Relaxed surfaces of CaAl2Ir2 (I4/mmm)

Miller indices refer to the conventional cell with roughly a = 4.2 Å, c = 10.7 Å. A slab's termination, or an adsorbate's site, needn't be the most stable one. Unless it was free, the lattice is the bulk crystal's, which may come from another functional.

A (103) slab (12 Al, 6 Ca and 12 Ir atoms), relaxed in r2SCAN:
30
Lattice="4.0802 0 0 -2.0401 8.1901 0 0 0 29.9323" pbc="T T F"
Al 2.041 1.776 7.693
Ir 0.001 7.526 7.843
Ca 2.041 5.145 8.172
Ir 0.001 2.746 8.639
Al 0.001 0.232 8.868
Al 0.001 6.951 10.204
Ir 0.002 4.448 10.456
Ca 2.041 2.103 10.927
Ir 2.041 7.92 11.339
Al 2.042 5.432 11.567
Al 0.001 3.914 12.919
Ir 0 1.415 13.204
Ca 0 7.232 13.61
Ir 2.041 4.87 14.021
Al 2.04 2.382 14.293
Al 0 0.845 15.639
Ir 2.039 6.547 15.912
Ca 0 4.185 16.322
Ir 2.04 1.812 16.729
Al -0.001 7.503 17.013
Al 2.039 5.985 18.366
Ir 2.039 3.497 18.593
Ca -0.001 1.123 19.005
Ir -0.002 6.969 19.476
Al -0.001 4.466 19.728
Al 2.039 2.995 21.065
Ir 2.039 0.481 21.293
Ca 2.039 6.272 21.761
Ir -0.001 3.891 22.089
Al -0.001 1.451 22.24

A (101) slab (16 Al, 8 Ca and 16 Ir atoms), relaxed in r2SCAN:
40
Lattice="6.1598 0 0 2.7027 7.6999 0 0 0 30.3024" pbc="T T F"
Ca 6.14 0.021 7.763
Al 4.491 4.887 8.584
Al 3.185 1.068 8.68
Ir 5.081 2.56 8.994
Ir 6.372 6.399 8.959
Ir 2.459 5.609 9.804
Ir 1.141 1.786 9.852
Al 3.124 3.235 10.366
Al 4.438 7.094 10.415
Ca 4.846 0.457 11.324
Ca 6.191 4.327 11.336
Al 3.088 5.419 12.248
Al 1.73 1.544 12.279
Ir 3.687 3.037 12.798
Ir 5.051 6.873 12.831
Ir 5.917 2.249 13.687
Ir 7.291 6.092 13.684
Al 1.729 3.712 14.195
Al 3.082 7.575 14.196
Ca 4.801 4.794 15.145
Ca 3.464 0.953 15.158
Al 6.537 2.035 16.107
Al 7.886 5.872 16.107
Ir 2.349 3.499 16.616
Ir 3.677 7.356 16.619
Ir 4.578 2.711 17.504
Ir 5.917 6.574 17.471
Al 6.536 4.203 18.024
Al 5.177 0.328 18.055
Ca 2.074 1.42 18.966
Ca 3.42 5.29 18.978
Al 5.142 2.512 19.937
Al 6.53 6.353 19.887
Ir 5.807 0.138 20.498
Ir 7.124 3.961 20.451
Ir 3.184 3.187 21.308
Ir 4.597 7.048 21.344
Al 5.081 4.679 21.622
Al 3.775 0.86 21.718
Ca 2.125 5.726 22.539

A (102) slab (28 Al, 14 Ca and 28 Ir atoms), relaxed in r2SCAN:
70
Lattice="8.1604 0 0 0 13.6041 0 0 0 26.4462" pbc="T T F"
Al 4.08 10.265 7.706
Ca 0.001 13.476 7.713
Al 0.001 10.204 7.773
Ir 0 7.838 8.364
Ir 4.082 7.897 8.36
Ir 2.032 11.343 8.482
Ir 6.129 11.341 8.48
Ca 2.053 5.616 9.108
Ca 6.11 5.609 9.103
Al 2.03 8.951 9.204
Al 6.132 8.95 9.211
Al 2.074 2.223 9.262
Al 6.088 2.223 9.271
Ir 0.001 3.338 9.93
Ir 2.054 13.429 9.86
Ir 6.106 13.426 9.859
Ir 4.08 3.401 10.005
Al 4.081 1.009 10.755
Al 8.159 0.954 10.789
Al 8.156 7.735 10.791
Al 4.086 7.767 10.79
Ca 4.086 11.178 10.822
Ca 8.156 11.193 10.815
Ir 0.008 5.317 11.478
Ir 4.074 5.375 11.523
Ir 2.033 8.909 11.71
Ir 6.128 8.923 11.718
Ca 2.035 3.147 12.389
Ca 6.126 3.16 12.399
Al 2.025 6.522 12.435
Al 6.137 6.518 12.405
Al 2.03 13.345 12.374
Al 6.131 13.342 12.374
Ir 2.043 10.962 13.159
Ir 6.118 10.965 13.191
Ir 4.083 0.875 13.255
Ir 8.158 0.878 13.287
Al 0.015 5.318 14.011
Al 4.064 5.322 14.041
Ca 4.075 8.679 14.048
Ca 0.006 8.693 14.057
Al 0.011 12.099 14.072
Al 4.069 12.102 14.072
Ir 0.007 2.93 14.736
Ir 4.072 2.917 14.728
Ir 6.126 6.465 14.923
Ir 2.032 6.523 14.969
Ca 2.045 0.646 15.631
Ca 6.115 0.662 15.624
Al 2.044 4.105 15.655
Al 6.114 4.073 15.657
Al 6.119 10.831 15.691
Al 2.042 10.886 15.657
Ir 6.12 8.439 16.441
Ir 2.039 8.502 16.516
Ir 4.094 12.018 16.587
Ir 8.147 12.015 16.586
Al 0.01 2.889 17.242
Al 4.069 2.889 17.235
Al 4.113 9.617 17.175
Al 8.126 9.617 17.184
Ca 4.091 6.231 17.343
Ca 8.148 6.224 17.338
Ir 0.008 0.497 17.964
Ir 4.072 0.499 17.966
Ir 6.118 3.943 18.087
Ir 2.04 4.002 18.082
Al 2.039 1.635 18.673
Al 6.121 1.575 18.74
Ca 2.039 11.968 18.733

A (112) slab (12 Al, 6 Ca and 12 Ir atoms), relaxed in r2SCAN:
30
Lattice="5.7703 0 0 0 6.1598 0 0 0 28.9462" pbc="T T F"
Ir 0 3.679 7.568
Ca 2.885 4.719 8.102
Al 1.324 1.777 8.229
Al 4.446 1.777 8.229
Ir 0 5.916 8.688
Ir 2.885 2.322 10.032
Ca 0 3.501 10.606
Al 1.437 0.343 10.658
Al 4.333 0.343 10.658
Ir 2.885 4.54 11.242
Ir 0 0.991 12.601
Ca 2.885 2.102 13.206
Al 1.444 5.185 13.199
Al 4.326 5.185 13.199
Ir 0 3.222 13.789
Ir 2.885 5.798 15.157
Ca 0 0.759 15.74
Al 1.441 3.835 15.747
Al 4.329 3.835 15.747
Ir 2.885 1.869 16.345
Ir 0 4.481 17.704
Al 1.448 2.517 18.288
Al 4.323 2.517 18.288
Ca 2.885 5.519 18.34
Ir 0 0.538 18.914
Ir 2.885 3.104 20.258
Al 1.561 1.083 20.717
Al 4.209 1.083 20.717
Ca 0 4.302 20.844
Ir 2.885 5.341 21.378

A (104) slab (20 Al, 10 Ca and 20 Ir atoms), relaxed in r2SCAN with the first 15 atoms held:
50
Lattice="4.0802 0 0 0 19.6176 0 0 0 26.5063" pbc="T T F"
Ir 0 16.547 12.038
Al 0 9.247 12.121
Ca 2.04 14.151 12.121
Al 0 19.055 12.121
Ir 0 11.754 12.205
Ir 2.04 5.041 13.17
Ir 2.04 0.248 13.337
Ca 0 2.645 13.253
Al 2.04 7.549 13.253
Al 2.04 17.358 13.253
Ir 0 13.153 14.302
Al 0 5.852 14.385
Ca 2.04 10.756 14.385
Al 0 15.661 14.385
Ir 0 8.36 14.469
Ir 0 3.731 7.627
Al 0 6.112 7.85
Ca 0 9.424 8.713
Ir 2.04 11.852 8.696
Al 2.04 4.455 8.759
Ir 2.04 7.006 8.883
Al 2.04 14.294 8.906
Ir 0 0.296 9.836
Al 0 2.795 9.85
Al 0 12.597 9.837
Ca 2.04 17.543 9.835
Ir 0 15.116 9.986
Al 2.04 1.078 10.949
Ir 2.04 8.458 10.897
Ca 0 6.035 11.042
Al 2.04 10.965 10.956
Ir 2.04 3.578 11.129
Ir 2.04 1.698 15.378
Al 2.04 4.203 15.525
Al 2.04 13.949 15.548
Ca 0 18.854 15.475
Ir 2.04 16.464 15.631
Ir 0 9.794 16.523
Al 0 2.463 16.612
Ir 0 4.96 16.728
Ca 2.04 7.377 16.686
Al 0 12.308 16.668
Al 2.04 10.613 17.607
Al 2.04 0.779 17.723
Ir 2.04 17.89 17.671
Ir 2.04 13.054 17.811
Ca 0 15.456 17.791
Ca 2.04 3.822 18.711
Al 0 18.712 18.734
Ir 0 1.556 18.859

A (100) slab (12 Al, 6 Ca and 12 Ir atoms), relaxed in r2SCAN:
30
Lattice="4.0802 0 0 0 10.8848 0 0 0 25.2205" pbc="T T F"
Ir 0 4.183 7.538
Ir 0 6.702 7.538
Al 2.04 2.874 7.587
Al 2.04 8.011 7.587
Ca 0 0 7.663
Ir 2.04 1.274 9.492
Al 0 2.804 9.545
Ca 2.04 5.442 9.52
Al 0 8.081 9.545
Ir 2.04 9.61 9.492
Ca 0 0 11.551
Al 2.04 2.73 11.567
Ir 0 4.183 11.637
Ir 0 6.702 11.637
Al 2.04 8.155 11.567
Ir 2.04 1.26 13.583
Ir 2.04 9.625 13.583
Al 0 2.713 13.653
Ca 2.04 5.442 13.67
Al 0 8.172 13.653
Ca 0 0 15.7
Al 2.04 2.639 15.676
Ir 0 4.168 15.728
Ir 0 6.717 15.728
Al 2.04 8.246 15.676
Al 0 2.568 17.633
Ca 2.04 5.442 17.557
Al 0 8.317 17.633
Ir 2.04 1.26 17.683
Ir 2.04 9.625 17.683
